Computed properties of Y6AlGaN2 (Fm-3m)

This crystal was modelled from Y3GaN (Pm-3m; itself a constructed crystal) by replacing 50% of the Ga by Al in an ordered pattern.

How was it computed?
The geometry is from r2SCAN (our DFT code, 500 eV cutoff) under symmetry constraints. Values from the hybrid HSE06 (our DFT code), PBEsol (our DFT code) and the machine-learned potential PET-OMat-S follow a separate relaxation.

Computing times, on virtual CPUs of a shared AMD EPYC server
Method | k-points | One run
r2SCAN (our DFT code) | 6×6×6 | 27 s on 1 CPU
r2SCAN (VASP) | 6×6×6 | not given
PBEsol (our DFT code) | 6×6×6 | 17 s on 1 CPU
r2SCAN+rVV10 (VASP) | 6×6×6 | not given
HSE06 (our DFT code) | 6×6×6 | 39 s on 6 CPUs
HISS (our DFT code) | 6×6×6 | 35 s on 6 CPUs
PET-OMat-S | n/a | under 1 s on 1 CPU
One run is the wall time to compute the 10-atom cell from scratch, at fixed geometry with those k-points, plus any analysis of its bands, orbitals and charges, which differs between methods.

HSE06 tends to make a metal's bands too wide and its moments too large, so a GGA is often nearer to measurement. The density of states is a broadened average over interpolated bands, and can be 20% or more from the value at the Fermi level itself.

Where are the atoms?
data_Y6AlGaN2
_symmetry_space_group_name_H-M 'Fm-3m'
_symmetry_Int_Tables_number 225
_cell_length_a 9.506
_cell_length_b 9.506
_cell_length_c 9.506
_cell_angle_alpha 90
_cell_angle_beta 90
_cell_angle_gamma 90
loop_
_atom_site_label
_atom_site_fract_x
_atom_site_fract_y
_atom_site_fract_z
N1 0.25 0.25 0.25
Al1 0 0 0
Ga1 0 0 0.5
Y1 0 0.25 0.25

What does the calculation predict?
Property | r2SCAN | HSE06 | PBEsol | PET-OMat-S
Formation energy (eV/atom) | −1.114 | −1.068 | −1.050 | −1.009
Volume per atom (Å³) | 21.48 | 21.38 | 20.89 | 21.60
Bulk modulus (GPa) | n/a | 94 | 96 | 86
Density of states within 0.4 eV of E_F (states/eV per atom) | 0.37 | 0.34 | 0.37 | n/a
Shear modulus (GPa) | n/a | 73 | 71 | 67
Debye temperature from elasticity (K) | n/a | 448 | 440 | 430

It has no band gap in r2SCAN, and the states at the Fermi level are mainly Y d. It has none in HSE06 or HISS either.

What is known of its stability?
At 0 K, r2SCAN finds no imaginary vibration at the zone centre.